Relaxed crystal structures

Ti10Ga3Sb3 (Fmm2), relaxed in PBEsol:
{"group": "Fmm2", "cell": {"a": 5.089, "b": 14.585, "c": 14.503}, "sites": [["Ti", "8d", 0.2445, 0, 0], ["Ti", "8c", 0, 0.1731, 0.0958], ["Ti", "8c", 0, 0.1792, 0.888], ["Ti", "8c", 0, 0.1028, 0.31], ["Ti", "8c", 0, 0.1014, 0.6725], ["Ga", "8b", 0.25, 0.25, 0.2409], ["Ga", "4a", 0, 0, 0.1583], ["Sb", "4a", 0, 0, 0.8314], ["Sb", "8c", 0, 0.3356, -0.0076]]}
